Relaxed structures: amorphous Si50B45K5 oxide

A learned potential made each cell by melting and quenching, and DFT then relaxed it at 0 K.

A cell of the glass, with its volume free (B16K2O61Si18), relaxed in r2SCAN+rVV10:
97
Lattice="11.0319 0 0 0 11.0319 0 0 0 11.0319" pbc="T T T"
B 6.228 5.099 0.107
O 2.653 5.382 0.095
O 0.347 9.517 0.093
O 4.073 7.633 0.164
B 9.237 1.67 0.389
O 8.719 9.635 0.54
O 10.225 0.767 0.633
B 3.34 1.794 0.581
O 3.206 3.152 0.553
O 7.241 4.299 0.56
O 5.205 5.39 0.946
Si 3.804 6.217 0.867
Si 10.193 10.221 0.9
B 8.064 8.55 1.044
Si 10.066 6.522 1.07
O 8.661 7.336 1.219
O 8.893 2.507 1.421
O 9.682 4.99 1.434
O 6.746 8.66 1.38
Si 8.405 4.021 1.631
O 3.193 1.224 1.818
O 0.129 7.07 2.123
O 4.717 10.185 2.131
O 2.077 9.826 2.313
O 3.458 6.506 2.431
O 10.435 9.899 2.466
Si 5.869 9.168 2.613
Si 3.307 10.83 2.593
O 7.78 4.227 3.125
Si 0.776 9.764 3.315
B 4.321 6.854 3.438
O 5.192 7.914 3.383
B 0.155 7.201 3.489
O 6.879 9.99 3.619
K 4.835 2.623 3.95
O 0.74 8.297 4.047
O 3.343 0.173 4.161
B 8.204 4.849 4.274
O 10.552 6.285 4.268
O 0.875 10.964 4.352
O 4.336 6.117 4.577
O 7.444 5.852 4.789
O 9.345 4.392 4.909
B 10.546 5.07 4.883
B 6.776 10.411 4.91
O 1.43 2.148 5.152
O 3.159 4.196 5.243
Si 2.154 0.639 5.294
O 7.482 0.449 5.426
O 0.615 4.568 5.449
B 3.517 5.498 5.47
O 5.893 9.847 5.775
Si 1.787 3.54 5.893
B 5.294 8.644 6.01
O 3.468 1.418 6.135
O 3.942 8.634 6.139
K 10.078 1.348 6.218
Si 7.377 6.682 6.191
O 6.019 7.526 6.249
O 8.623 7.713 6.271
B 6.988 1.006 6.618
O 5.748 1.578 6.584
O 3.101 6.134 6.6
O 10.387 9.241 6.649
O 1.633 10.798 6.625
B 4.472 1.1 6.936
B 9.66 8.145 7.058
Si 3.147 7.649 7.166
O 1.652 8.209 7.291
Si 0.825 9.6 7.309
O 7.277 5.601 7.371
O 1.917 3.507 7.486
O 7.804 1.046 7.708
O 4.311 0.356 8.066
O 9.944 7.522 8.239
O 10.507 2.779 8.317
O 0.342 5.331 8.468
Si 0.695 3.706 8.586
O 3.909 7.699 8.592
O 7.214 3.363 8.717
Si 7.434 4.951 8.832
O 0.482 10.028 8.836
Si 7.479 1.834 9.13
Si 10.236 6.212 9.146
O 8.869 5.376 9.408
Si 4.782 0.33 9.603
O 6.163 1.143 9.779
O 6.266 5.522 9.837
Si 3.825 8.597 9.941
O 1.47 3.579 10.046
O 2.389 9.293 10.02
B 1.072 9.615 9.988
O 4.929 9.789 9.98
O 8.618 1.666 10.222
O 3.674 1.056 10.525
O 10.685 6.696 10.631
B 2.423 4.038 10.873

A cell of the glass, with its volume free (B16K2O61Si18), relaxed in r2SCAN+rVV10:
97
Lattice="11.0497 0 0 0 11.0497 0 0 0 11.0497" pbc="T T T"
O 4.125 4.729 0.025
O 9.244 10.388 0.013
O 6.947 10.697 0.058
O 2.459 1.83 0.204
O 0.522 6.808 0.231
B 10.451 9.84 0.167
B 7.971 9.667 0.284
O 5.081 9.374 0.747
O 6.54 3.136 0.887
B 3.74 9.259 0.947
O 2.912 10.349 0.868
B 6.563 6.217 1.11
O 10.739 8.881 1.107
K 0.893 4.123 1.182
Si 3.186 0.839 1.288
B 0.364 7.731 1.256
O 3.235 8.029 1.259
O 4.782 1.096 1.365
Si 4.268 4.907 1.648
O 7.672 6.785 1.627
O 7.937 9.176 1.625
Si 5.587 2.449 1.903
O 5.512 5.901 1.96
O 2.899 5.615 2.202
B 8.048 7.982 2.201
O 4.312 3.445 2.312
Si 2.574 7.181 2.466
O 0.965 7.412 2.455
O 2.598 1.057 2.805
O 6.32 1.986 3.318
O 10.596 3.499 3.298
O 8.616 7.92 3.453
O 2.766 9.914 3.663
B 3.018 0.218 3.807
O 3.213 7.622 3.896
B 3.474 8.899 4.282
B 6.494 2.767 4.398
B 10.435 3.54 4.509
O 5.879 3.994 4.489
B 8.824 7.184 4.543
O 10.008 6.447 4.654
O 3.741 0.645 4.896
O 4.442 9.181 5.2
O 3.641 5.159 5.358
O 1.104 5.932 5.418
O 7.291 2.379 5.471
B 11.017 6.698 5.522
O 7.925 7.179 5.573
O 6.225 0.04 5.749
O 10.305 3.472 5.797
Si 5.091 4.568 5.77
Si 4.666 10.68 5.801
Si 2.441 5.685 6.294
Si 7.094 1.16 6.519
O 6.003 5.683 6.48
O 10.887 7.66 6.479
O 4.793 3.36 6.803
Si 7.463 6.257 6.812
O 8.554 0.596 6.997
O 8.563 5.072 7.004
O 2.891 7.02 7.092
Si 9.684 3.987 7.237
O 2.161 4.524 7.424
O 4.23 10.71 7.353
B 9.348 1.33 7.818
Si 10.585 8.466 7.83
O 0.556 9.734 7.843
O 6.348 1.641 7.903
O 9.069 2.686 7.951
O 9.064 8.981 7.976
O 10.937 4.53 8.1
Si 5.255 2.802 8.242
O 7.39 7.04 8.205
O 6.404 9.446 8.226
B 1.197 4.123 8.286
O 10.33 0.851 8.607
Si 3.378 7.169 8.636
Si 4.888 9.907 8.601
Si 7.676 8.545 8.749
O 1.869 0.766 8.87
O 4.537 6.107 8.947
O 3.911 8.652 8.913
Si 0.533 10.921 8.942
O 3.961 2.29 9.046
O 5.945 3.951 9.145
O 10.889 7.536 9.131
O 1.494 3.321 9.365
Si 2.499 2.044 9.631
O 2.097 6.86 9.578
O 4.907 10.829 9.923
Si 5.3 5.161 10.023
B 0.818 7.102 9.96
O 7.822 8.594 10.327
O 0.444 10.285 10.419
K 8.179 1.887 10.606
O 6.469 5.943 10.815
B 5.656 10.372 11.019

A cell of the glass, with its volume free (B17KO64Si19), relaxed in r2SCAN+rVV10:
101
Lattice="11.053 0 0 0 11.053 0 0 0 11.053" pbc="T T T"
B 4.676 5.464 0.028
B 1.645 2.697 0.593
O 2.838 3.388 0.652
B 10.183 9.863 1.045
O 2.655 8.978 1.12
O 5.75 2.771 1.25
O 0.433 5.007 1.152
O 4.045 5.313 1.227
O 9.732 0.033 1.498
O 1.306 1.774 1.521
O 8.532 4.67 1.524
B 3.41 4.156 1.615
O 1.458 7.018 1.662
O 10.159 8.764 1.886
B 2.384 7.958 1.999
B 0.87 5.889 2.106
O 7.398 0.946 2.226
Si 6.36 2.122 2.59
Si 8.688 0.147 2.736
B 1.254 1.952 2.878
O 3.239 3.846 2.94
Si 8.09 4.599 3.071
B 9.451 8.783 3.064
O 3.008 7.844 3.206
O 8.376 9.652 3.18
O 5.122 1.509 3.414
O 0.422 2.911 3.385
O 7.126 3.32 3.375
O 0.703 5.553 3.431
O 7.31 5.961 3.489
O 2.018 1.132 3.662
O 4.867 5.245 3.928
O 4.274 10.004 3.883
B 3.923 4.297 4.047
O 9.398 4.462 3.994
O 9.302 0.842 4.073
Si 10.999 4.269 4.091
O 9.856 8.037 4.133
O 5.443 7.732 4.304
Si 3.99 8.474 4.312
Si 6.022 6.243 4.424
Si 4.768 0.35 4.492
B 2.344 1.324 4.983
B 9.421 0.046 5.208
O 3.627 3.723 5.242
O 10.315 10.077 5.235
O 6.14 0.083 5.291
B 10.217 8.688 5.309
O 3.564 0.9 5.438
O 0.204 4.201 5.703
O 1.463 1.897 5.834
O 3.325 8.238 5.769
O 6.503 5.961 5.967
O 8.598 0.296 6.268
O 10.493 7.965 6.395
Si 7.039 0.086 6.623
Si 1.007 3.178 6.686
Si 3.746 4.022 6.844
B 2.7 8.335 6.994
O 4.485 5.427 7.117
K 9.189 5.585 7.112
B 5.778 5.85 7.134
O 2.222 4.017 7.347
O 6.82 9.738 7.391
O 2.494 9.578 7.531
O 6.556 1.288 7.571
O 4.566 2.882 7.602
O 2.309 7.196 7.66
B 10.235 8.274 7.817
O 0.061 2.621 7.873
O 8.774 8.083 8.029
O 10.671 9.606 8.201
O 4.158 0.324 8.307
Si 5.158 1.572 8.322
O 6.423 6.131 8.293
O 1.628 0.911 8.46
B 0.382 1.478 8.596
O 10.882 7.242 8.605
Si 7.7 9.119 8.609
Si 2.696 10.752 8.616
Si 1.359 7.012 8.994
O 10.457 0.915 9.344
O 8.444 10.294 9.452
Si 10.071 10.407 9.454
O 6.656 8.383 9.604
O 1.328 5.503 9.652
Si 6.409 6.813 9.772
O 5.514 1.858 9.866
O 1.974 7.949 10.142
O 9.843 4.751 10.22
O 2.67 10.216 10.152
O 5.123 4.39 10.358
O 7.558 3.457 10.469
O 0.807 3.058 10.615
Si 0.367 4.635 10.616
O 7.608 6.101 10.592
O 5.012 6.7 10.611
Si 6.001 3.087 10.743
B 2.407 9.042 10.814
O 10.634 9.729 10.833
Si 8.41 4.749 10.966

A cell of the glass, with its volume free (B16K2O61Si18), relaxed in r2SCAN+rVV10:
97
Lattice="11.2006 0 0 0 11.2006 0 0 0 11.2006" pbc="T T T"
B 9.87 7.211 0.043
Si 3.34 5.84 0.124
B 1.501 8.026 0.246
O 4.868 6.362 0.394
O 8.666 4.519 0.453
O 9.8 8.486 0.504
O 2.359 7.037 0.623
K 2.092 0.59 0.652
O 6.226 3.512 0.853
O 10.216 6.233 0.941
O 3.921 9.921 0.87
O 3.059 4.577 1.109
B 9.69 5.008 1.224
O 0.846 8.752 1.212
B 10.676 9.038 1.418
B 5.513 6.257 1.601
B 4.91 9.677 1.556
B 5.726 2.605 1.755
O 6.666 6.964 1.817
O 6.358 1.428 1.993
O 10.238 4.358 2.274
O 4.575 2.899 2.438
O 5.864 9.376 2.361
O 10.351 9.825 2.44
Si 3.849 4.355 2.527
O 4.974 5.531 2.633
O 8.212 10.979 2.615
O 8.646 2.401 2.811
O 0.101 2.04 2.868
Si 6.882 8.155 2.897
Si 7.606 1.175 3.016
O 8.368 8.624 2.993
O 2.029 0.186 3.147
Si 10.073 3.035 3.19
B 9.053 9.917 3.153
K 2.286 8.927 3.377
O 2.84 4.528 3.754
Si 1.135 1.218 3.895
O 6.24 7.713 4.315
O 7.009 1.421 4.53
B 1.944 3.799 4.491
O 1.991 2.452 4.583
O 9.267 10.194 4.56
O 10.08 3.46 4.772
O 0.158 0.65 5.09
O 5.304 3.594 5.221
O 0.987 4.521 5.16
O 4.576 0.97 5.346
O 4.596 9.497 5.347
Si 5.825 2.016 5.426
O 0.36 9.283 5.439
Si 10.501 10.546 5.485
B 11.005 3.977 5.629
Si 5.366 8.07 5.601
O 4.263 6.902 5.836
O 2.1 7.808 5.772
Si 4.465 10.843 6.238
B 2.994 6.943 6.345
B 1.071 8.549 6.311
Si 5.528 3.883 6.846
O 6.249 8.214 6.923
O 6.214 2.383 7.014
O 10.739 4.043 6.968
O 9.953 10.754 7.001
O 3.063 10.738 7.09
O 6.494 5.11 7.233
O 5.665 10.939 7.338
O 2.627 6.185 7.397
O 0.829 8.515 7.648
O 4.171 4.03 7.709
B 0.335 4.418 8.009
O 1.613 3.934 8.159
Si 2.927 4.875 8.29
O 8.831 5.439 8.321
O 8.245 9.15 8.278
Si 6.808 8.444 8.417
Si 9.301 10.363 8.409
B 2.907 10.895 8.448
Si 7.244 5.508 8.614
O 11.097 5.302 8.973
Si 0.755 9.31 9.038
O 1.717 10.625 9.043
Si 5.499 10.931 8.958
O 8.646 0.462 9.092
B 9.863 5.886 9.082
O 6.835 6.989 9.103
O 3.938 0.085 9.267
O 5.857 9.392 9.348
O 10.494 9.859 9.384
O 6.383 0.803 9.761
B 7.711 1.161 9.779
O 6.848 4.438 9.753
O 3.187 5.376 9.799
O 9.663 6.939 9.928
O 1.319 8.265 10.122
O 8.093 2.242 10.517
Si 7.473 3.648 11.021

A cell of the glass, with its volume free (B16K2O61Si18), relaxed in r2SCAN+rVV10:
97
Lattice="11.1275 0 0 0 11.1275 0 0 0 11.1275" pbc="T T T"
O 3.886 4.502 0.07
O 4.437 1.961 0.175
O 11.045 6.452 0.161
O 10.668 10.587 0.161
B 10.395 0.773 0.385
O 10.269 3.983 0.714
O 0.951 8.479 0.848
O 2.1 2.592 0.916
O 6.285 5.449 0.877
O 7.979 2.823 1.034
Si 4.7 5.266 1.234
O 6.422 0.692 1.262
Si 10.397 5.482 1.293
Si 7.429 6.551 1.284
Si 0.552 9.952 1.296
O 1.809 11.006 1.445
O 10.924 1.44 1.476
O 4.03 6.685 1.644
O 8.871 5.927 1.698
Si 1.393 1.43 1.791
Si 7.152 1.891 2.072
O 6.817 7.403 2.513
O 4.42 4.404 2.591
O 0.276 5.419 2.557
O 10.837 9.981 2.689
O 6.114 2.861 2.799
B 4.808 3.148 2.957
B 3.799 6.752 3.019
O 7.971 1.244 3.308
O 1.573 1.809 3.345
O 3.908 2.23 3.394
O 2.635 6.334 3.549
O 0.606 7.803 3.594
Si 1.043 6.267 3.725
B 6.135 7.442 3.713
B 2.639 2.516 3.87
O 4.798 7.196 3.855
Si 10.751 8.996 3.961
O 9.261 8.407 4.186
Si 7.502 0.725 4.778
O 2.373 3.426 4.802
O 7.507 10.252 4.779
O 6.809 7.752 4.864
O 0.543 5.64 5.108
Si 8.017 8.777 5.148
O 6.047 1.182 5.31
K 10.89 3.159 5.313
O 0.078 9.727 5.329
O 8.679 1.283 5.765
B 3.001 3.578 6.105
O 3.772 11.069 6.082
O 3.588 4.951 6.214
Si 4.772 1.205 6.342
O 4.071 2.62 6.279
B 0.105 6.183 6.35
O 0.692 7.456 6.604
O 8.447 8.713 6.716
Si 0.64 9.045 6.714
B 4.672 5.357 6.768
B 3.376 10.029 6.887
O 2.061 9.711 7.018
O 1.912 3.441 7.068
O 10.4 5.536 7.111
O 5.724 5.746 7.287
Si 8.648 1.397 7.385
O 4.309 9.338 7.624
O 9.9 2.353 7.747
O 7.296 2.142 7.83
O 5.25 0.974 7.899
O 10.731 9.481 7.892
Si 9.127 9.491 7.983
O 8.641 11.037 8.031
K 8.124 5.913 8.175
O 3.247 7.299 8.295
B 6.321 1.486 8.541
B 4.089 8.335 8.54
Si 1.718 3.855 8.59
B 10.096 3.234 8.788
O 2.035 5.39 8.924
O 0.219 3.568 9.135
B 2.296 6.696 9.078
O 8.685 8.621 9.286
O 2.717 2.936 9.497
O 9.014 3.646 9.598
O 4.818 8.368 9.705
O 6.506 1.332 9.876
O 1.674 7.488 10.01
B 7.747 8.51 10.272
B 5.438 9.45 10.261
O 6.796 9.473 10.421
O 9.63 1.506 10.678
O 4.757 10.556 10.677
Si 3.264 3.008 10.996
Si 5.521 0.813 11.05
Si 9.192 3.029 11.113
B 0.838 7.445 11.078
O 7.763 7.413 11.077

A cell of the glass, with its volume free (B16K2O61Si18), relaxed in r2SCAN+rVV10:
97
Lattice="11.5133 0 0 0 11.5133 0 0 0 11.5133" pbc="T T T"
O 6.221 0.714 0.088
B 3.954 9.713 0.108
O 4.511 2.725 0.21
O 2.413 3.788 0.31
O 7.017 3.16 0.669
B 7.668 4.345 0.676
O 2.85 9.15 0.677
O 0.223 8.636 0.832
B 10.469 9.13 0.766
O 5.064 9.965 0.867
O 9.168 6.762 0.988
K 2.167 0.671 1.341
Si 6.007 11.184 1.319
B 2.223 4.015 1.639
O 7.419 10.602 1.794
O 1.261 4.932 1.936
O 7.84 4.988 1.883
O 9.839 9.437 1.92
B 8.503 6.188 2.05
O 5.25 0.511 2.482
O 2.912 3.295 2.593
Si 8.666 10.189 2.714
B 0.841 5.359 3.157
O 11.455 6.368 3.255
O 8.463 6.778 3.261
O 2.035 10.663 3.252
O 9.282 0.03 3.352
B 5.432 1.08 3.703
O 8.218 9.081 3.823
O 4.926 2.322 3.946
B 8.876 7.89 3.941
Si 3.624 3.253 4.043
B 10.445 0.1 4.093
O 1.349 4.747 4.288
O 4.257 4.756 4.39
Si 1.231 10.059 4.431
O 11.143 10.515 4.378
O 0.995 8.409 4.531
O 10.782 1.346 4.625
Si 11.428 7.257 4.639
O 6.15 0.447 4.673
O 9.885 7.743 4.872
B 5.277 5.208 5.056
O 2.772 2.713 5.281
O 8.366 1.54 5.563
B 0.996 5.053 5.597
O 6.212 5.662 5.702
O 0.262 6.179 5.84
Si 9.927 1.731 5.93
O 1.821 10.425 5.92
Si 7.013 0.782 5.985
O 10.137 3.278 6.404
B 2.152 3.046 6.46
O 1.42 4.212 6.587
O 7.373 10.889 6.725
K 8.242 6.639 7.024
O 6.293 1.757 7.105
O 10.319 0.785 7.199
Si 2.158 9.881 7.38
O 2.264 2.203 7.508
O 1.64 8.322 7.517
O 3.782 9.908 7.657
Si 9.765 3.513 7.98
O 8.155 3.344 8.142
Si 7.479 10.798 8.348
O 10.137 5.02 8.375
B 10.637 1.091 8.527
Si 7.122 2.138 8.467
O 1.517 10.741 8.548
O 0.664 6.15 8.735
Si 0.83 7.766 8.784
O 10.809 8.363 8.788
O 8.517 9.645 8.76
O 4.059 0.758 8.865
O 7.926 0.768 8.884
O 10.529 2.436 8.905
O 6.023 10.453 8.932
Si 4.423 10.69 8.92
Si 2.779 1.774 8.978
B 11.048 5.607 9.234
O 11.028 0.164 9.402
O 6.21 2.594 9.706
O 3.279 3.139 9.726
Si 9.499 8.74 9.653
B 0.916 11.41 9.698
O 1.654 1.161 9.937
O 8.683 7.315 9.919
O 1.594 8.119 10.15
O 3.888 10.072 10.312
O 10.673 5.762 10.55
O 1.02 10.631 10.929
O 8.146 4.898 11.015
Si 9.162 6.172 10.982
B 3.412 3.225 11.074
O 9.805 9.36 11.093
Si 6.006 2.279 11.275
Si 1.426 9.151 11.379
